Relaxed structures: Ia-3 Sc2O3(100) on R-3c Al2O3(01-12)

1 cell of Sc2O3(100) on 4 of Al2O3(01-12), with [010] along [2-1-10]; the film is strained by +3.9% and −3.5% in the plane and +0.1% along its normal. The learned potential PET-MAD placed the film on the substrate, for up to three pairs of terminations. DFT then relaxed up to 6 Å on each side of the interface, with the rest of the substrate held and the rest of the film rigid, and the same atoms of each slab alone.

The interface (80 Al, 216 O and 64 Sc atoms), relaxed in r2SCAN+rVV10:
360
Lattice="9.4981 0 0 0 10.229 0 0 0 51.2" pbc="T T F"
O 3.141 1.017 6.689
O 7.89 1.017 6.689
O 3.984 3.575 6.691
O 8.733 3.575 6.691
O 3.141 6.132 6.689
O 7.89 6.132 6.689
O 3.984 8.689 6.691
O 8.733 8.689 6.691
Al 4.614 0.123 7.098
Al 9.363 0.123 7.098
Al 2.51 2.68 7.098
Al 7.259 2.68 7.098
Al 4.614 5.237 7.098
Al 9.363 5.237 7.098
Al 2.51 7.795 7.098
Al 7.259 7.795 7.098
O 0.93 1.597 7.604
O 5.679 1.597 7.604
O 1.445 4.154 7.604
O 6.194 4.154 7.604
O 0.93 6.712 7.604
O 5.679 6.712 7.604
O 1.445 9.268 7.604
O 6.194 9.268 7.604
Al 2.357 0.474 8.379
Al 7.106 0.474 8.379
Al 0.018 3.032 8.38
Al 4.768 3.032 8.38
Al 2.357 5.589 8.379
Al 7.106 5.589 8.379
Al 0.018 8.146 8.38
Al 4.768 8.146 8.38
O 3.11 2.291 8.828
O 7.859 2.291 8.828
O 4.014 4.849 8.829
O 8.763 4.849 8.829
O 3.11 7.406 8.828
O 7.859 7.406 8.828
O 4.014 9.964 8.829
O 8.763 9.964 8.829
O 1.638 0.562 10.105
O 6.387 0.562 10.105
O 0.736 3.118 10.106
O 5.485 3.118 10.106
O 1.638 5.676 10.105
O 6.387 5.676 10.105
O 0.736 8.232 10.106
O 5.485 8.232 10.106
Al 2.376 2.348 10.491
Al 7.125 2.348 10.491
Al 4.748 4.905 10.492
Al 9.497 4.905 10.492
Al 2.376 7.463 10.491
Al 7.125 7.463 10.491
Al 4.748 10.02 10.492
Al 9.497 10.02 10.492
O 3.829 1.233 11.199
O 8.578 1.233 11.199
O 3.295 3.791 11.199
O 8.044 3.791 11.199
O 3.829 6.348 11.199
O 8.578 6.348 11.199
O 3.295 8.905 11.199
O 8.044 8.905 11.199
Al 2.375 0.119 11.907
Al 7.124 0.119 11.907
Al 0 2.676 11.907
Al 4.749 2.676 11.907
Al 2.375 5.233 11.907
Al 7.124 5.233 11.907
Al 0 7.79 11.907
Al 4.749 7.79 11.907
O 1.647 1.909 12.262
O 6.396 1.909 12.262
O 0.727 4.466 12.262
O 5.476 4.466 12.262
O 1.647 7.023 12.262
O 6.396 7.023 12.262
O 0.727 9.58 12.262
O 5.476 9.58 12.262
O 3.102 0.206 13.607
O 7.851 0.206 13.607
O 4.022 2.763 13.607
O 8.771 2.763 13.607
O 3.102 5.32 13.607
O 7.851 5.32 13.607
O 4.022 7.878 13.607
O 8.771 7.878 13.607
Al 2.375 1.996 13.963
Al 7.124 1.996 13.963
Al 0 4.553 13.963
Al 4.749 4.553 13.963
Al 2.375 7.11 13.963
Al 7.124 7.11 13.963
Al 0 9.668 13.963
Al 4.749 9.668 13.963
O 0.92 0.881 14.671
O 5.669 0.881 14.671
O 1.454 3.438 14.671
O 6.203 3.438 14.671
O 0.92 5.995 14.671
O 5.669 5.995 14.671
O 1.454 8.553 14.671
O 6.203 8.553 14.671
Al 0 2.323 15.379
Al 4.749 2.323 15.379
Al 2.375 4.881 15.379
Al 7.124 4.881 15.379
Al 0 7.438 15.379
Al 4.749 7.438 15.379
Al 2.375 9.995 15.379
Al 7.124 9.995 15.379
O 3.102 1.556 15.734
O 7.851 1.556 15.734
O 4.022 4.114 15.734
O 8.771 4.114 15.734
O 3.102 6.671 15.734
O 7.851 6.671 15.734
O 4.022 9.228 15.734
O 8.771 9.228 15.734
O 0.727 2.411 17.079
O 5.476 2.411 17.079
O 1.647 4.968 17.079
O 6.396 4.968 17.079
O 0.727 7.525 17.079
O 5.476 7.525 17.079
O 1.647 10.082 17.079
O 6.396 10.082 17.079
Al 2.375 1.643 17.435
Al 7.124 1.643 17.435
Al 0 4.201 17.435
Al 4.749 4.201 17.435
Al 2.375 6.758 17.435
Al 7.124 6.758 17.435
Al 0 9.315 17.435
Al 4.749 9.315 17.435
O 3.83 0.524 18.137
O 8.579 0.53 18.111
O 3.295 3.081 18.137
O 8.044 3.086 18.128
O 3.827 5.643 18.137
O 8.579 5.644 18.128
O 3.294 8.196 18.137
O 8.043 8.206 18.117
Al 0.003 1.953 18.831
Al 2.374 4.522 18.837
Al 7.123 4.528 18.848
Al -0.001 7.091 18.831
Al 2.37 9.634 18.841
Al 7.12 9.649 18.838
Al 4.753 1.964 18.856
Al 4.743 7.08 18.865
O 1.663 1.194 19.226
O 6.372 1.19 19.232
O 0.735 3.75 19.224
O 5.482 3.757 19.215
O 1.646 6.32 19.225
O 6.384 6.324 19.236
O 0.723 8.881 19.239
O 5.488 8.86 19.23
O 8.774 1.986 20.484
O 3.123 4.592 20.506
O 7.832 4.587 20.511
O 8.741 7.182 20.469
O 3.131 9.672 20.516
O 7.792 9.751 20.502
O 4.046 2.033 20.557
O 4.031 7.174 20.572
Al 2.442 1.278 20.922
Al 4.806 3.817 20.93
Al 9.453 3.828 20.908
Al 2.408 6.399 20.915
Al 4.818 8.901 20.937
Al 9.351 8.995 20.921
Al 7.099 1.204 20.971
Al 7.083 6.431 20.968
O 0.924 0.145 21.658
O 1.497 2.669 21.693
O 6.197 2.67 21.694
O 0.912 5.251 21.669
O 5.653 5.273 21.705
O 1.453 7.779 21.742
O 6.124 7.82 21.838
O 5.635 0.072 21.868
Al 9.456 1.625 22.182
Al 2.413 4.179 22.174
Al 9.381 6.797 22.179
Al 2.356 9.322 22.153
Al 7.286 4.275 22.338
Al 4.704 1.681 22.451
Al 4.754 6.673 22.535
O 8.77 3.256 22.559
O 3.974 3.401 22.648
O 7.926 5.957 22.574
O 8.749 8.461 22.597
O 3.183 0.657 22.67
O 7.919 0.808 22.722
O 3.052 5.866 22.653
O 3.782 8.369 22.817
Al 7.186 9.255 22.771
O 6.742 4.101 23.961
Sc 4.554 9.753 24.142
O 5.241 1.449 24.22
Sc 7.382 2.185 24.371
Sc 4.889 4.21 24.385
O 4.763 6.287 24.439
Sc 2.604 7.128 24.366
O 6.411 9.086 24.42
O 1.117 8.278 24.947
O 8.87 3.3 25.243
O 1.678 0.962 25.262
O 3.454 3.361 25.39
O 1.714 5.812 25.532
O 3.714 8.528 25.536
O 8.156 0.78 25.602
O 6.093 3.151 26.02
Sc 0.234 1.848 26.287
Sc 2.075 9.674 26.337
Sc 7.658 4.289 26.44
Sc 0.381 7.102 26.422
Sc 7.097 9.625 26.388
Sc 4.622 2.011 26.453
Sc 4.861 7.005 26.472
Sc 2.58 4.428 26.707
O 6.146 5.632 27.266
O 8.446 8.412 27.277
O 3.628 0.423 27.364
O 1.263 3.244 27.48
O 8.81 5.689 27.606
O 6.216 0.775 27.665
O 3.569 6.009 27.7
O 1.545 7.993 27.747
O 5.82 8.301 27.655
O 0.969 0.484 27.837
O 8.193 2.951 27.83
O 3.863 3.2 27.98
Sc 7.302 6.964 28.45
Sc 2.425 1.792 28.582
Sc 4.878 9.884 28.825
Sc 0.069 4.052 28.919
Sc 4.918 4.75 28.871
Sc 0.141 9.185 28.891
Sc 7.233 1.837 29.185
Sc 2.517 6.984 29.262
O 8.748 0.511 29.946
O 5.757 3.175 29.944
O 1.009 5.618 29.947
O 3.997 8.299 29.947
O 3.487 0.813 30.025
O 1.518 2.874 30.025
O 6.257 5.934 30.024
O 8.247 7.981 30.023
O 6.115 0.421 30.405
O 8.389 3.265 30.406
O 3.642 5.538 30.406
O 1.365 8.378 30.406
Sc 0.131 1.843 31.33
Sc 4.878 1.841 31.331
Sc 2.162 4.404 31.332
Sc 6.91 4.402 31.329
Sc 0.129 6.959 31.332
Sc 4.878 6.959 31.329
Sc 2.845 9.513 31.331
Sc 7.595 9.514 31.331
O 1.367 0.421 32.256
O 3.64 3.265 32.254
O 8.391 5.537 32.257
O 6.115 8.378 32.255
O 8.237 0.814 32.636
O 6.266 2.874 32.636
O 1.508 5.936 32.637
O 3.5 7.981 32.638
O 3.999 0.51 32.716
O 1.008 3.178 32.716
O 5.756 5.618 32.714
O 8.748 8.298 32.713
Sc 2.504 1.842 33.438
Sc 7.252 6.958 33.439
Sc 4.876 4.046 33.793
Sc 0.129 4.754 33.793
Sc 4.878 9.161 33.794
Sc 0.128 9.869 33.793
Sc 7.252 1.844 34.148
Sc 2.504 6.958 34.148
O 5.758 0.503 34.873
O 1.508 0.82 34.949
O 3.498 2.867 34.948
O 8.746 3.184 34.873
O 3.999 5.625 34.871
O 1.008 8.29 34.87
O 8.236 5.928 34.95
O 6.267 7.988 34.951
O 8.391 0.423 35.332
O 6.114 3.264 35.332
O 1.366 5.535 35.331
O 3.64 8.38 35.332
Sc 0.129 1.845 36.254
Sc 4.878 1.845 36.258
Sc 2.846 4.399 36.256
Sc 7.594 4.399 36.257
Sc 0.129 6.955 36.256
Sc 4.88 6.958 36.256
Sc 2.161 9.517 36.255
Sc 6.911 9.519 36.257
O 3.642 0.422 37.182
O 1.366 3.263 37.181
O 6.116 5.536 37.181
O 8.389 8.38 37.18
O 1.006 0.503 37.639
O 6.258 0.822 37.562
O 8.249 2.867 37.564
O 3.998 3.184 37.639
O 8.748 5.624 37.641
O 3.488 5.929 37.562
O 1.517 7.988 37.562
O 5.757 8.292 37.642
Sc 2.474 1.832 38.357
Sc 7.263 6.965 38.355
Sc 0.124 4.052 38.723
Sc 4.869 4.762 38.688
Sc 0.139 9.17 38.734
Sc 4.845 9.812 38.691
Sc 7.256 1.809 39.072
Sc 2.574 7.011 39.059
O 1.062 5.646 39.725
O 8.749 0.524 39.813
O 3.447 0.779 39.829
O 6.27 5.907 39.789
O 4.048 8.282 39.812
O 1.462 2.857 39.918
O 5.758 3.146 39.889
O 8.278 7.975 39.866
O 6.09 0.364 40.203
O 3.674 5.518 40.206
O 1.399 8.435 40.229
O 8.354 3.237 40.306
Sc 4.731 1.703 41.004
Sc 2.241 4.468 41.095
Sc 6.82 4.54 41.051
Sc 0.273 6.978 41.133
Sc 0.044 1.86 41.193
Sc 7.455 9.396 41.155
Sc 2.954 9.367 41.348
Sc 4.768 6.955 41.416
O 3.56 3.146 41.926
O 8.39 5.564 41.884
O 6.265 8.159 42.101
O 1.413 0.412 42.31
O 1.461 5.78 42.406
O 3.37 7.866 42.389
O 4.029 0.636 42.545
O 8.2 0.698 42.467
O 5.818 5.479 42.512
O 8.893 8.237 42.601
O 0.851 2.995 42.861
Sc 2.645 1.91 43.049
Sc 7.267 6.7 43.178
Sc 0.075 4.853 43.378
Sc 9.459 9.859 43.35
O 8.423 5.866 44.539

The strained slab of Ia-3 Sc2O3(100) alone (96 O and 64 Sc atoms), relaxed in r2SCAN+rVV10:
160
Lattice="9.4981 0 0 0 10.229 0 0 0 34.56" pbc="T T F"
O 6.063 2.924 6.526
Sc 4.901 3.935 7.681
Sc 5.025 9.156 7.723
Sc 7.217 2.091 7.892
Sc 2.351 6.885 8.023
O 4.143 5.791 8.221
O 5.589 0.553 8.471
O 0.971 8.16 8.523
O 8.668 3.317 8.558
O 6.285 8.094 8.604
O 1.627 0.923 8.687
O 3.535 3.009 8.679
O 3.586 8.379 8.781
O 8.218 0.638 8.975
O 1.438 5.65 9.143
O 6.097 3.228 9.178
Sc 0.223 1.839 9.655
Sc 2.047 9.65 9.733
Sc 4.726 1.819 9.939
Sc 4.937 6.937 9.888
Sc 7.03 9.624 9.91
Sc 7.663 4.245 10.022
Sc 2.757 4.328 9.976
Sc 0.258 7.084 10.054
O 3.598 0.362 10.845
O 6.132 5.553 10.768
O 1.324 3.271 10.865
O 8.396 8.423 10.864
O 6.211 0.822 11.206
O 8.733 5.642 11.183
O 3.532 5.946 11.16
O 1.536 8.002 11.242
O 0.942 0.508 11.258
O 8.224 2.875 11.28
O 5.738 8.269 11.268
O 3.934 3.153 11.355
Sc 2.423 1.787 12.01
Sc 7.236 6.978 11.998
Sc 4.852 9.853 12.34
Sc 0.124 4.031 12.382
Sc 4.87 4.74 12.352
Sc 0.142 9.203 12.378
Sc 7.229 1.824 12.717
Sc 2.516 6.96 12.719
O 8.733 0.501 13.434
O 5.742 3.165 13.432
O 0.994 5.608 13.435
O 3.982 8.289 13.435
O 3.473 0.804 13.513
O 1.504 2.864 13.513
O 6.243 5.925 13.512
O 8.232 7.971 13.511
O 6.101 0.411 13.893
O 8.375 3.256 13.894
O 3.627 5.528 13.894
O 1.35 8.368 13.894
Sc 0.117 1.833 14.818
Sc 4.864 1.831 14.819
Sc 2.147 4.395 14.82
Sc 6.896 4.393 14.817
Sc 0.115 6.949 14.82
Sc 4.863 6.949 14.817
Sc 2.831 9.503 14.819
Sc 7.58 9.504 14.819
O 1.352 0.411 15.744
O 3.625 3.255 15.742
O 8.376 5.527 15.745
O 6.101 8.368 15.743
O 8.223 0.804 16.124
O 6.252 2.864 16.124
O 1.494 5.927 16.125
O 3.485 7.971 16.126
O 3.984 0.5 16.204
O 0.994 3.168 16.204
O 5.741 5.608 16.202
O 8.733 8.289 16.201
Sc 2.489 1.833 16.926
Sc 7.237 6.949 16.927
Sc 4.861 4.036 17.281
Sc 0.114 4.744 17.281
Sc 4.864 9.151 17.282
Sc 0.113 9.859 17.281
Sc 7.238 1.835 17.636
Sc 2.49 6.948 17.636
O 5.743 0.493 18.361
O 1.493 0.81 18.437
O 3.483 2.857 18.436
O 8.731 3.175 18.361
O 3.984 5.616 18.359
O 8.222 5.918 18.439
O 6.253 7.979 18.439
O 0.993 8.28 18.358
O 8.377 0.414 18.82
O 6.099 3.254 18.82
O 1.352 5.526 18.819
O 3.626 8.37 18.82
Sc 0.114 1.835 19.742
Sc 4.864 1.835 19.746
Sc 2.831 4.39 19.744
Sc 7.58 4.389 19.745
Sc 0.115 6.946 19.744
Sc 4.865 6.948 19.744
Sc 2.147 9.507 19.743
Sc 6.896 9.509 19.745
O 3.627 0.413 20.67
O 1.352 3.254 20.669
O 6.101 5.526 20.669
O 8.374 8.37 20.668
O 3.474 5.919 21.05
O 1.503 7.979 21.05
O 0.992 0.494 21.127
O 6.243 0.812 21.05
O 8.234 2.857 21.052
O 3.984 3.174 21.127
O 8.733 5.615 21.129
O 5.743 8.283 21.13
Sc 2.459 1.823 21.845
Sc 7.248 6.956 21.843
Sc 0.109 4.042 22.211
Sc 4.854 4.752 22.176
Sc 0.125 9.16 22.222
Sc 4.831 9.802 22.18
Sc 2.56 7.002 22.547
Sc 7.242 1.799 22.56
O 1.048 5.636 23.213
O 8.734 0.514 23.301
O 3.433 0.769 23.317
O 6.255 5.897 23.277
O 4.034 8.272 23.301
O 1.447 2.847 23.406
O 5.743 3.136 23.377
O 8.264 7.965 23.354
O 6.076 0.354 23.691
O 3.659 5.509 23.694
O 1.385 8.425 23.717
O 8.34 3.227 23.794
Sc 4.716 1.693 24.492
Sc 6.805 4.53 24.539
Sc 2.226 4.458 24.583
Sc 0.258 6.968 24.621
Sc 7.441 9.386 24.643
Sc 0.03 1.85 24.681
Sc 2.939 9.357 24.836
Sc 4.753 6.946 24.904
O 3.546 3.136 25.414
O 8.376 5.554 25.372
O 6.251 8.149 25.589
O 1.399 0.402 25.798
O 1.446 5.77 25.894
O 3.355 7.857 25.877
O 4.014 0.626 26.033
O 8.186 0.688 25.955
O 5.803 5.47 26
O 8.879 8.227 26.089
O 0.837 2.985 26.349
Sc 2.631 1.9 26.537
Sc 7.253 6.691 26.666
Sc 9.445 9.85 26.838
Sc 0.061 4.843 26.866
O 8.409 5.856 28.027

The interface (80 Al, 216 O and 64 Sc atoms), relaxed in r2SCAN+rVV10:
360
Lattice="9.4981 0 0 0 10.229 0 0 0 51.84" pbc="T T F"
O 3.141 1.017 6.766
O 7.89 1.017 6.766
O 3.984 3.575 6.768
O 8.733 3.575 6.768
O 3.141 6.132 6.766
O 7.89 6.132 6.766
O 3.984 8.689 6.768
O 8.733 8.689 6.768
Al 4.614 0.123 7.175
Al 9.363 0.123 7.175
Al 2.51 2.68 7.175
Al 7.259 2.68 7.175
Al 4.614 5.237 7.175
Al 9.363 5.237 7.175
Al 2.51 7.795 7.175
Al 7.259 7.795 7.175
O 0.93 1.597 7.681
O 5.679 1.597 7.681
O 1.445 4.154 7.681
O 6.194 4.154 7.681
O 0.93 6.712 7.681
O 5.679 6.712 7.681
O 1.445 9.268 7.681
O 6.194 9.268 7.681
Al 2.357 0.474 8.456
Al 7.106 0.474 8.456
Al 0.018 3.032 8.457
Al 4.768 3.032 8.457
Al 2.357 5.589 8.456
Al 7.106 5.589 8.456
Al 0.018 8.146 8.457
Al 4.768 8.146 8.457
O 3.11 2.291 8.905
O 7.859 2.291 8.905
O 4.014 4.849 8.906
O 8.763 4.849 8.906
O 3.11 7.406 8.905
O 7.859 7.406 8.905
O 4.014 9.964 8.906
O 8.763 9.964 8.906
O 1.638 0.562 10.182
O 6.387 0.562 10.182
O 0.736 3.118 10.183
O 5.485 3.118 10.183
O 1.638 5.676 10.182
O 6.387 5.676 10.182
O 0.736 8.232 10.183
O 5.485 8.232 10.183
Al 2.376 2.348 10.568
Al 7.125 2.348 10.568
Al 4.748 4.905 10.569
Al 9.497 4.905 10.569
Al 2.376 7.463 10.568
Al 7.125 7.463 10.568
Al 4.748 10.02 10.569
Al 9.497 10.02 10.569
O 3.829 1.233 11.276
O 8.578 1.233 11.276
O 3.295 3.791 11.276
O 8.044 3.791 11.276
O 3.829 6.348 11.276
O 8.578 6.348 11.276
O 3.295 8.905 11.276
O 8.044 8.905 11.276
Al 2.375 0.119 11.984
Al 7.124 0.119 11.984
Al 0 2.676 11.984
Al 4.749 2.676 11.984
Al 2.375 5.233 11.984
Al 7.124 5.233 11.984
Al 0 7.79 11.984
Al 4.749 7.79 11.984
O 1.647 1.909 12.339
O 6.396 1.909 12.339
O 0.727 4.466 12.339
O 5.476 4.466 12.339
O 1.647 7.023 12.339
O 6.396 7.023 12.339
O 0.727 9.58 12.339
O 5.476 9.58 12.339
O 3.102 0.206 13.684
O 7.851 0.206 13.684
O 4.022 2.763 13.684
O 8.771 2.763 13.684
O 3.102 5.32 13.684
O 7.851 5.32 13.684
O 4.022 7.878 13.684
O 8.771 7.878 13.684
Al 2.375 1.996 14.04
Al 7.124 1.996 14.04
Al 0 4.553 14.04
Al 4.749 4.553 14.04
Al 2.375 7.11 14.04
Al 7.124 7.11 14.04
Al 0 9.668 14.04
Al 4.749 9.668 14.04
O 0.92 0.881 14.748
O 5.669 0.881 14.748
O 1.454 3.438 14.748
O 6.203 3.438 14.748
O 0.92 5.995 14.748
O 5.669 5.995 14.748
O 1.454 8.553 14.748
O 6.203 8.553 14.748
Al 0 2.323 15.456
Al 4.749 2.323 15.456
Al 2.375 4.881 15.456
Al 7.124 4.881 15.456
Al 0 7.438 15.456
Al 4.749 7.438 15.456
Al 2.375 9.995 15.456
Al 7.124 9.995 15.456
O 3.102 1.556 15.811
O 7.851 1.556 15.811
O 4.022 4.114 15.811
O 8.771 4.114 15.811
O 3.102 6.671 15.811
O 7.851 6.671 15.811
O 4.022 9.228 15.811
O 8.771 9.228 15.811
O 0.727 2.411 17.156
O 5.476 2.411 17.156
O 1.647 4.968 17.156
O 6.396 4.968 17.156
O 0.727 7.525 17.156
O 5.476 7.525 17.156
O 1.647 10.082 17.156
O 6.396 10.082 17.156
Al 2.375 1.643 17.512
Al 7.124 1.643 17.512
Al 0 4.201 17.512
Al 4.749 4.201 17.512
Al 2.375 6.758 17.512
Al 7.124 6.758 17.512
Al 0 9.315 17.512
Al 4.749 9.315 17.512
O 3.83 0.53 18.205
O 8.58 0.517 18.211
O 3.282 3.088 18.207
O 8.043 3.084 18.21
O 3.819 5.645 18.207
O 8.58 5.645 18.215
O 3.298 8.204 18.194
O 8.05 8.194 18.222
Al 0.008 1.967 18.899
Al 4.745 1.981 18.911
Al 2.374 4.537 18.929
Al 7.122 4.537 18.929
Al 4.75 7.077 18.936
Al 9.495 7.074 18.936
Al 2.386 9.632 18.905
Al 7.121 9.624 18.918
O 1.637 1.185 19.301
O 6.385 1.17 19.27
O 0.727 3.76 19.313
O 5.462 3.789 19.263
O 1.643 6.317 19.331
O 6.389 6.314 19.335
O 0.743 8.862 19.313
O 5.498 8.862 19.332
O 8.766 1.985 20.555
O 3.99 2.058 20.564
O 3.135 4.612 20.615
O 7.824 4.599 20.602
O 4.027 7.159 20.583
O 8.754 7.172 20.638
O 3.107 9.691 20.573
O 7.883 9.693 20.626
Al 7.098 1.299 20.946
Al 2.406 1.271 20.988
Al 4.823 3.916 21.004
Al 9.439 3.867 21.014
Al 2.451 6.43 21.044
Al 0.048 8.928 21.012
Al 7.058 6.319 21.111
Al 4.75 8.841 21.062
O 6.156 2.707 21.506
O 1.466 2.686 21.735
O 0.931 0.129 21.826
O 5.722 0.152 21.827
O 0.947 5.252 21.78
O 1.44 7.824 21.841
O 5.653 5.299 21.918
O 6.222 7.83 21.912
Al 9.448 1.652 22.23
Al 4.67 1.674 22.257
Al 2.451 4.143 22.266
Al 9.382 6.678 22.301
Al 7.235 9.303 22.314
Al 2.526 9.354 22.311
Al 7.19 4.117 22.581
O 3.177 0.782 22.667
O 8.78 3.261 22.672
O 3.95 8.445 22.722
O 7.95 0.76 22.785
O 3.97 3.338 22.791
O 3.083 5.843 22.831
O 7.923 5.828 22.757
Al 4.775 6.814 22.896
O 8.759 8.429 22.874
O 6.373 3.09 23.79
Sc 7.407 1.674 24.671
O 4.751 6.814 24.69
Sc 2.763 6.14 24.858
Sc 9.348 8.794 24.92
Sc 4.865 3.531 24.96
O 1.552 7.609 25.363
O 1.244 4.91 25.484
O 7.805 10.061 25.493
O 3.359 2.254 25.613
O 6.36 4.838 25.682
O 8.666 2.582 25.793
O 0.985 10.053 26.025
O 5.968 2.153 26.129
O 3.742 4.868 26.129
O 8.428 7.507 26.078
Sc 2.278 3.589 26.724
Sc 5.257 6.103 26.669
Sc 0.278 6.124 26.796
Sc 9.268 1.121 27.006
Sc 4.391 1.25 27.002
Sc 7.202 3.644 26.983
Sc 2.152 8.727 27.014
Sc 7.262 8.85 27.056
O 3.573 7.343 27.72
O 1.198 2.205 27.884
O 8.401 5.086 27.864
O 5.865 10.156 27.851
O 6.226 7.414 28.125
O 3.231 10.084 28.142
O 1.501 4.964 28.225
O 0.94 7.684 28.21
O 3.77 2.614 28.27
O 5.788 4.656 28.261
O 8.532 9.786 28.264
O 8.084 2.292 28.419
Sc 4.729 8.721 28.934
Sc 0.045 3.661 29.034
Sc 7.116 5.837 29.344
Sc 2.392 6.499 29.298
Sc 7.115 0.751 29.395
Sc 2.386 1.441 29.388
Sc 4.76 3.664 29.717
Sc 9.497 8.726 29.77
O 6.241 2.301 30.436
O 3.25 4.966 30.435
O 8 7.408 30.438
O 1.49 10.089 30.438
O 0.981 2.604 30.515
O 8.51 4.664 30.515
O 3.75 7.725 30.514
O 5.74 9.772 30.513
O 3.609 2.212 30.895
O 5.883 5.056 30.897
O 1.135 7.329 30.896
O 8.356 10.169 30.896
Sc 0.339 1.075 31.822
Sc 5.088 1.076 31.821
Sc 2.372 3.631 31.821
Sc 7.123 3.634 31.82
Sc 4.404 6.193 31.819
Sc 9.153 6.195 31.822
Sc 2.371 8.75 31.819
Sc 7.121 8.75 31.823
O 8.358 2.212 32.746
O 1.133 5.056 32.744
O 5.884 7.328 32.747
O 3.609 10.168 32.745
O 5.731 2.605 33.126
O 3.76 4.664 33.126
O 8.5 7.727 33.127
O 0.993 9.772 33.129
O 1.492 2.3 33.206
O 8 4.968 33.206
O 3.249 7.409 33.204
O 6.241 10.089 33.204
Sc 9.495 3.633 33.928
Sc 4.745 8.749 33.929
Sc 2.372 0.722 34.284
Sc 7.119 1.43 34.283
Sc 2.369 5.837 34.283
Sc 7.12 6.545 34.283
Sc 4.746 3.635 34.639
Sc 9.496 8.748 34.638
O 3.251 2.294 35.363
O 8.499 2.61 35.44
O 0.991 4.657 35.438
O 6.239 4.975 35.363
O 1.492 7.416 35.361
O 5.73 7.718 35.441
O 3.761 9.779 35.441
O 7.999 10.08 35.36
O 5.885 2.214 35.822
O 3.607 5.054 35.822
O 8.358 7.326 35.821
O 1.134 10.171 35.822
Sc 4.404 1.08 36.747
Sc 9.153 1.078 36.745
Sc 2.372 3.635 36.748
Sc 7.12 3.635 36.745
Sc 0.339 6.19 36.746
Sc 5.088 6.189 36.747
Sc 2.373 8.748 36.746
Sc 7.121 8.746 36.747
O 1.135 2.213 37.672
O 8.358 5.054 37.671
O 3.609 7.326 37.672
O 5.882 10.17 37.67
O 7.998 2.294 38.13
O 3.751 2.613 38.053
O 5.742 4.657 38.054
O 1.492 4.974 38.129
O 6.241 7.415 38.132
O 0.982 7.719 38.052
O 8.509 9.779 38.052
O 3.251 10.083 38.132
Sc 9.493 3.634 38.819
Sc 4.745 8.748 38.813
Sc 7.131 0.72 39.196
Sc 2.378 1.39 39.21
Sc 7.113 5.877 39.21
Sc 2.358 6.548 39.196
Sc 9.495 8.749 39.538
Sc 4.747 3.633 39.622
O 8.037 7.427 40.246
O 1.453 10.073 40.246
O 0.973 2.575 40.345
O 8.518 4.695 40.344
O 3.718 7.76 40.283
O 5.772 9.739 40.282
O 6.251 2.296 40.449
O 3.243 4.974 40.451
O 1.145 7.299 40.702
O 8.347 10.2 40.702
O 3.621 2.232 40.758
O 5.872 5.039 40.758
Sc 2.227 3.542 41.547
Sc 7.265 3.728 41.548
Sc 5.122 0.829 41.607
Sc 4.37 6.442 41.608
Sc 0.286 0.972 41.665
Sc 9.204 6.298 41.663
Sc 2.295 8.696 41.769
Sc 7.195 8.803 41.766
O 5.936 7.332 42.409
O 3.556 10.165 42.405
O 8.508 2.391 42.456
O 0.983 4.88 42.451
O 8.504 7.657 42.938
O 0.989 9.848 42.943
O 3.319 7.434 42.958
O 6.172 10.066 42.955
O 1.671 2.427 43.261
O 7.822 4.846 43.263
Sc 9.495 3.637 43.549
Sc 2.424 0.577 43.923
Sc 7.074 6.7 43.926
Sc 4.746 8.751 43.984
O 5.905 7.592 45.083
O 3.583 9.909 45.084
